Relaxed structures from a DFT study of Ti on Si's site in a stack of amorphous SiO2 between TiN(001) electrodes with 1.7 more O per nm²

They can include metastable forms and reference structures, such as a clean host or a free molecule. Learned potentials proposed many of the starting structures, and made any amorphous part.

A periodic cell (N65O92Si43Ti66), relaxed in r2SCAN:
266
Lattice="10.79 0 0 0 10.79 0 -0.142 -1.2255 29.3194" pbc="T T T"
N 3.236 2.68 0.045
N 4.899 5.147 0.033
N 2.395 6.871 0.026
Ti 4.426 7.298 0.05
N 4.002 9.317 0.04
N 1.553 0.192 0.11
Ti 3.63 0.549 0.088
N 5.737 1.015 0.112
Ti 7.835 1.377 0.125
N 9.93 1.845 0.061
Ti 9.578 3.938 0.083
N 0.775 4.334 0.058
N 9.032 6.022 0.141
N 6.586 7.689 0.107
N 10.686 8.502 0.133
N 8.246 10.161 0.059
Ti 1.185 2.264 0.194
Ti 2.817 4.746 0.152
Ti 8.644 8.103 0.207
Ti 10.29 10.591 0.216
N 3.661 0.602 2.136
N 7.803 1.452 2.146
N 5.34 3.105 2.109
N 2.831 4.766 2.134
Ti 4.936 5.169 2.127
N 6.978 5.582 2.117
N 0.335 6.418 2.149
N 4.475 7.241 2.136
Ti 4.042 9.318 2.148
N 6.136 9.736 2.139
Ti 1.596 0.134 2.208
Ti 5.733 1.027 2.16
Ti 9.871 1.883 2.168
N 1.18 2.267 2.159
Ti 3.305 2.679 2.158
N 9.456 3.928 2.154
Ti 0.719 4.379 2.192
Ti 9.041 5.97 2.187
Ti 2.412 6.886 2.165
Ti 6.524 7.637 2.181
N 8.635 8.08 2.183
Ti 10.763 8.465 2.217
N 1.994 8.905 2.155
Ti 8.202 10.172 2.209
N 10.293 10.57 2.189
Ti 7.38 3.522 2.277
Ti 3.664 0.607 4.219
Ti 6.958 5.608 4.247
N 1.585 0.183 4.292
N 5.729 1.017 4.271
Ti 7.817 1.416 4.26
N 9.883 1.85 4.311
Ti 1.16 2.266 4.272
N 3.237 2.678 4.262
Ti 5.298 3.106 4.311
N 7.394 3.521 4.277
Ti 9.487 3.922 4.277
N 0.756 4.348 4.287
Ti 2.83 4.763 4.257
N 4.902 5.175 4.261
N 9.049 5.999 4.304
Ti 0.343 6.416 4.28
N 2.402 6.84 4.285
Ti 4.476 7.246 4.276
N 6.553 7.667 4.292
Ti 8.632 8.075 4.318
N 10.718 8.481 4.303
N 4.064 9.326 4.281
Ti 6.148 9.725 4.289
N 8.217 10.144 4.298
Ti 10.287 10.568 4.273
Ti 1.992 8.9 4.364
N 10.295 -0.242 6.416
Ti 1.617 0.176 6.393
N 3.659 0.615 6.428
Ti 5.689 1.012 6.366
N 7.801 1.438 6.415
N 1.168 2.263 6.358
Ti 3.22 2.659 6.352
N 5.316 3.109 6.393
Ti 7.412 3.56 6.378
Ti 0.717 4.358 6.394
N 2.825 4.761 6.403
Ti 4.924 5.19 6.396
N 6.973 5.587 6.439
Ti 9.032 5.97 6.421
Ti 2.408 6.841 6.403
N 4.475 7.254 6.432
Ti 6.546 7.628 6.404
N 8.631 8.062 6.417
Ti 10.712 8.469 6.413
N 2.001 8.901 6.448
Ti 4.081 9.356 6.414
N 6.143 9.728 6.416
Ti 8.202 10.136 6.381
Ti 9.888 1.842 6.496
N 9.461 3.918 6.456
N 0.33 6.41 6.451
Ti 7.754 1.409 8.393
Ti 1.17 2.229 8.414
N 3.237 2.716 8.365
Ti 5.319 3.127 8.364
N 0.747 4.298 8.426
Ti 2.83 4.734 8.43
Ti 8.629 8.044 8.414
Ti 10.269 -0.313 8.498
N 1.609 0.175 8.476
N 5.735 1.046 8.488
N 7.37 3.514 8.516
N 4.89 5.179 8.538
N 9.034 5.989 8.535
N 2.43 6.821 8.516
Ti 4.473 7.246 8.472
N 6.549 7.643 8.467
N 10.701 8.44 8.528
Ti 1.999 8.921 8.476
N 4.066 9.391 8.488
N 8.229 10.144 8.463
N 9.864 1.812 8.6
Ti 9.434 3.973 8.608
Ti 6.149 9.758 8.57
Ti 3.685 0.698 8.735
Ti 0.364 6.404 8.674
Ti 6.929 5.607 8.789
O 6.351 9.625 10.43
O 1.162 2.124 10.457
O 0.547 6.007 10.488
O 10.404 -0.304 10.632
O 3.647 1.427 10.562
Ti 10.158 1.683 10.625
O 6.904 5.789 10.65
O 9.496 3.585 10.822
O 2.637 4.111 10.857
O 4.167 8.06 10.875
O 1.742 8.775 10.88
Si 2.593 2.456 11.208
Si 1.521 5.214 11.481
Si 5.449 8.935 11.515
Si 0.619 9.721 11.65
O 8.557 7.543 11.813
Si 2.826 7.895 11.798
Si 7.185 6.644 11.97
O 2.463 6.369 12.11
Si 10.013 3.543 12.414
O 6.096 7.749 12.382
O 1.441 0.005 12.485
O 10.149 1.931 12.487
O 0.617 4.385 12.53
O 4.944 10.083 12.532
O 10.719 8.716 12.685
O 2.494 2.285 12.828
Si 9.381 7.979 13.146
O 7.291 5.74 13.31
O 3.027 8.556 13.26
Si 1.999 0.966 13.649
O 9.12 4.006 13.672
Si 4.064 9.686 13.825
O 9.722 6.588 13.914
Si 8.598 5.432 14.2
O 8.575 8.969 14.155
O 3.262 0.198 14.337
O 0.906 1.216 14.808
O 5.019 9.051 14.948
O 8.275 5.498 15.782
Si 8.726 9.286 15.751
O 9.983 -0.484 15.987
Si 0.429 0.575 16.224
O 7.223 9.728 16.295
Si 5.655 9.203 16.422
O 9.206 7.918 16.463
O 1.832 0.09 16.918
Si 9.096 6.369 16.883
O 10.513 5.619 17.106
O 4.541 -0.658 17.203
O 10.559 1.701 17.166
O 5.7 7.749 17.163
Si 3.025 -0.526 17.837
O 2.397 8.786 18.121
O 8.398 6.398 18.332
O 1.874 6.108 18.365
Si 0.508 5.234 18.479
Si 10.547 2.214 18.69
O 0.571 3.625 18.659
Si 5.601 7.334 18.732
O 6.062 5.782 18.951
Si 2.528 7.449 19.006
O 3.294 0.378 19.173
O 8.994 2.284 19.205
O 4.092 7.253 19.272
O 6.313 8.592 19.521
O 0.538 1.149 19.629
O 6.908 0.533 19.736
O 10.446 5.72 19.782
O 6.65 3.186 19.947
Si 8.936 6.283 19.854
Si 7.691 1.928 20.127
Si 6.461 4.794 20.184
Si 6.372 -0.855 20.462
O 1.843 7.732 20.453
O 8.977 7.731 20.504
O 7.923 5.316 20.672
Si 3.482 0.287 20.791
O 10.143 -0.811 20.948
O 4.852 -0.593 21.035
Si 0.512 0.319 21.021
O 2.453 5.188 20.953
O 2.014 -0.256 21.306
O 5.285 5.031 21.266
Si 9.017 8.963 21.522
O 3.689 1.665 21.649
Si 2.005 6.644 21.631
O 7.519 9.601 21.582
O 8.202 1.719 21.665
Si 3.819 5.183 21.896
O 0.032 1.331 22.191
O 0.698 6.684 22.527
O 3.426 6.676 22.495
Si 9.363 1.677 22.803
O 3.639 4.01 22.957
O 9.5 8.422 22.972
Si 3.687 2.41 23.098
O 9.132 5.841 23.181
O 9.504 3.176 23.382
Si 10.203 7.031 23.431
O 7.092 4.099 23.715
O 5.144 2.158 23.823
O 2.333 2.072 23.941
Si 8.671 4.466 23.889
O 9.052 0.571 23.979
Si 6.12 3.157 24.643
O -0.033 7.19 24.944
O 3.879 0.123 25.107
O 1.783 9.198 25.051
Si 1.443 2.176 25.29
O 9.066 4.722 25.429
Si 9.703 0.215 25.45
O 0.32 1.027 25.453
O 0.675 3.571 25.521
O 5.132 4.147 25.473
O 4.147 8.232 25.526
O 6.293 6.582 25.581
O 7.13 2.412 25.664
Si 3.224 9.525 25.677
Si 0.559 8.419 25.825
O 10.109 9.49 25.877
Si 10.217 4.152 26.396
Si 5.795 5.253 26.428
Si 5.295 7.565 26.425
O 2.498 1.963 26.521
O 8.617 0.615 26.604
Si 3.741 0.916 26.564
Si 7.962 2.078 27.012
O 3.238 -0.569 27.235
O 9.395 2.946 27.207
O 4.642 6.191 27.232
O 1.224 7.963 27.222
O 4.994 1.572 27.253
O 6.881 4.608 27.377
O -0.003 5.211 27.42
O 5.996 8.594 27.39
N 7.377 2.109 28.651
Ti 1.723 7.71 29.045
Ti 5.106 1.833 29.162
Ti 6.843 4.482 29.277
Ti 0.191 5.227 29.28
Ti 6.065 8.521 29.288

A periodic cell (N65O92Si43Ti66), relaxed in r2SCAN:
266
Lattice="10.79 0 0 0 10.79 0 -0.142 -1.2255 29.3194" pbc="T T T"
N 3.231 2.689 0.048
N 4.898 5.154 0.04
N 2.391 6.881 0.034
N 4.001 9.325 0.045
N 1.543 0.199 0.111
Ti 3.626 0.559 0.097
N 5.737 1.023 0.113
Ti 7.822 1.38 0.132
N 9.927 1.854 0.08
Ti 9.579 3.948 0.088
N 0.772 4.343 0.06
N 9.028 6.03 0.149
Ti 4.427 7.309 0.054
N 6.58 7.697 0.115
N 10.684 8.514 0.134
N 8.242 10.169 0.067
Ti 1.184 2.276 0.198
Ti 2.814 4.752 0.161
Ti 8.639 8.113 0.217
Ti 10.291 10.6 0.221
N 3.657 0.612 2.143
N 7.799 1.462 2.137
N 5.334 3.112 2.118
N 2.828 4.774 2.144
Ti 4.932 5.175 2.133
N 6.974 5.592 2.123
N 4.472 7.249 2.141
N 6.133 9.746 2.145
Ti 1.594 0.144 2.209
Ti 5.725 1.034 2.165
Ti 9.869 1.894 2.19
N 1.177 2.277 2.167
Ti 3.3 2.689 2.161
N 9.452 3.937 2.153
Ti 0.718 4.392 2.193
Ti 9.039 5.978 2.197
N 0.332 6.429 2.155
Ti 2.409 6.897 2.171
Ti 6.52 7.647 2.188
N 8.633 8.091 2.191
Ti 10.761 8.475 2.221
N 1.991 8.916 2.163
Ti 4.037 9.326 2.154
Ti 8.196 10.184 2.215
N 10.288 10.579 2.197
Ti 7.374 3.531 2.275
Ti 3.659 0.62 4.217
Ti 7.804 1.429 4.242
N 1.582 0.194 4.3
N 5.726 1.029 4.282
N 9.873 1.862 4.315
Ti 1.166 2.275 4.302
N 3.234 2.688 4.271
Ti 5.288 3.11 4.331
N 7.39 3.524 4.287
Ti 9.483 3.939 4.271
N 0.751 4.357 4.295
Ti 2.825 4.767 4.259
N 4.896 5.183 4.268
Ti 6.955 5.612 4.256
N 9.046 6.01 4.307
Ti 0.337 6.43 4.292
N 2.399 6.85 4.291
Ti 4.475 7.255 4.283
N 6.548 7.678 4.297
Ti 8.626 8.087 4.318
N 10.714 8.492 4.307
N 4.062 9.336 4.288
Ti 6.146 9.74 4.307
N 8.211 10.16 4.309
Ti 10.281 10.574 4.3
Ti 1.988 8.917 4.372
N 10.29 -0.225 6.426
Ti 1.608 0.186 6.404
N 3.66 0.628 6.425
Ti 5.716 1.032 6.388
N 7.79 1.451 6.438
N 1.149 2.271 6.389
Ti 3.211 2.658 6.368
N 5.311 3.118 6.406
Ti 7.422 3.527 6.405
Ti 0.7 4.364 6.406
N 2.819 4.765 6.416
Ti 4.928 5.199 6.399
N 6.969 5.591 6.44
Ti 9.023 5.962 6.414
Ti 2.41 6.852 6.41
N 4.473 7.263 6.438
Ti 6.538 7.644 6.403
N 8.627 8.078 6.424
Ti 10.712 8.48 6.416
Ti 4.071 9.375 6.421
N 6.14 9.743 6.425
Ti 8.193 10.205 6.398
Ti 9.861 1.876 6.453
N 9.457 3.929 6.453
N 0.326 6.419 6.453
N 1.998 8.913 6.452
N 3.225 2.72 8.4
Ti 5.296 3.136 8.375
N 0.741 4.313 8.429
Ti 2.82 4.739 8.449
Ti 8.624 8.052 8.413
N 8.23 10.143 8.446
Ti 10.269 -0.318 8.488
N 1.608 0.189 8.483
N 5.715 1.052 8.509
Ti 1.186 2.241 8.455
N 7.364 3.534 8.507
N 4.881 5.19 8.536
N 9.031 6.003 8.536
N 2.434 6.834 8.511
Ti 4.471 7.249 8.478
N 6.547 7.647 8.457
N 10.695 8.457 8.539
Ti 2.004 8.939 8.48
N 4.06 9.4 8.493
N 9.866 1.839 8.591
Ti 6.146 9.763 8.577
Ti 7.727 1.43 8.732
Ti 9.444 3.992 8.719
Ti 0.348 6.427 8.668
Ti 3.666 0.711 8.799
Ti 6.929 5.62 8.787
O 6.364 9.572 10.42
O 8.057 1.399 10.535
O 1.054 2.142 10.487
O 0.573 6.068 10.472
O 10.387 -0.285 10.618
O 3.554 1.4 10.583
Ti 9.838 1.669 10.643
O 6.874 5.788 10.636
O 9.536 3.797 10.689
O 2.623 4.12 10.825
O 4.179 8.056 10.87
O 1.772 8.836 10.859
Si 2.482 2.459 11.194
Si 1.532 5.243 11.46
Si 5.467 8.911 11.524
Si 0.603 9.74 11.621
O 8.549 7.516 11.786
Si 2.827 7.92 11.78
Si 7.183 6.617 11.969
O 2.48 6.393 12.091
Si 10.069 3.497 12.274
O 6.097 7.721 12.401
O 1.328 0.044 12.522
O 0.631 4.421 12.502
O 4.961 10.074 12.523
O -0.06 8.671 12.614
O 2.448 2.302 12.825
Si 9.401 7.938 13.106
O 3.01 8.589 13.241
O 7.321 5.689 13.285
O 9.164 3.934 13.57
Si 1.98 0.983 13.652
Si 4.062 9.7 13.809
O 9.75 6.544 13.861
Si 8.655 5.353 14.133
O 8.613 8.937 14.124
O 3.255 0.215 14.309
O 0.88 1.229 14.812
O 5.001 9.056 14.938
O 8.349 5.408 15.725
Si 8.739 9.242 15.723
O 9.995 -0.524 15.977
Si 0.425 0.552 16.225
O 7.233 9.691 16.261
O 9.201 7.865 16.427
Si 5.657 9.189 16.404
Si 9.129 6.307 16.83
O 1.842 0.077 16.901
O 10.567 5.605 17.07
O 5.691 7.733 17.143
O 4.553 -0.667 17.198
O 10.546 1.661 17.178
Si 3.034 -0.536 17.828
O 2.405 8.778 18.115
O 8.421 6.311 18.278
O 1.907 6.092 18.356
Si 0.54 5.22 18.454
O 0.593 3.609 18.634
Si 10.559 2.205 18.692
Si 5.607 7.333 18.716
O 6.074 5.785 18.947
Si 2.541 7.441 19.001
O 3.299 0.369 19.166
O 9.011 2.289 19.217
O 4.105 7.258 19.277
O 6.324 8.599 19.485
O 0.557 1.154 19.639
O 6.919 0.534 19.721
O 10.47 5.708 19.752
Si 8.954 6.257 19.805
O 6.657 3.183 19.939
Si 7.7 1.927 20.123
Si 6.478 4.792 20.174
O 1.847 7.714 20.445
O 8.978 7.722 20.426
Si 6.385 9.931 20.438
O 7.947 5.305 20.65
Si 3.492 0.275 20.785
O 10.161 -0.835 20.908
O 2.477 5.173 20.939
O 4.867 -0.6 21.019
Si 0.522 0.301 21.016
O 2.025 -0.271 21.302
O 5.309 5.031 21.263
Si 9.031 8.936 21.469
O 7.538 9.584 21.548
Si 2.018 6.623 21.619
O 3.698 1.649 21.652
O 8.2 1.708 21.665
Si 3.84 5.174 21.887
O 0.026 1.291 22.198
O 0.711 6.644 22.519
O 3.437 6.665 22.486
Si 9.36 1.657 22.804
O 3.66 4 22.947
O 9.512 8.389 22.917
Si 3.693 2.401 23.097
O 9.14 5.819 23.172
O 9.51 3.155 23.384
Si 10.213 7.01 23.409
O 7.098 4.083 23.713
O 5.146 2.149 23.833
O 2.334 2.077 23.939
Si 8.677 4.449 23.886
O 9.036 0.56 23.985
Si 6.123 3.152 24.646
O -0.033 7.195 24.924
O 1.781 9.203 25.047
O 3.877 0.124 25.108
Si 1.44 2.176 25.287
O 0.313 1.03 25.442
O 9.067 4.713 25.426
Si 9.698 0.214 25.452
O 0.676 3.573 25.526
O 5.139 4.149 25.473
O 4.142 8.233 25.528
O 6.291 6.587 25.581
O 7.13 2.412 25.674
Si 3.221 9.527 25.678
Si 0.555 8.419 25.814
O 10.105 9.488 25.873
Si 10.217 4.153 26.398
Si 5.797 5.257 26.429
Si 5.292 7.568 26.426
O 2.492 1.959 26.52
O 8.621 0.616 26.614
Si 3.737 0.917 26.565
Si 7.964 2.079 27.02
O 3.235 -0.567 27.236
O 9.395 2.949 27.214
O 4.642 6.194 27.233
O 1.221 7.961 27.213
O 4.989 1.577 27.255
O 6.882 4.618 27.383
O -0.01 5.218 27.422
O 5.993 8.597 27.391
N 7.376 2.117 28.659
Ti 1.714 7.719 29.037
Ti 5.1 1.843 29.162
Ti 6.84 4.486 29.281
Ti 0.188 5.237 29.282
Ti 6.057 8.525 29.286
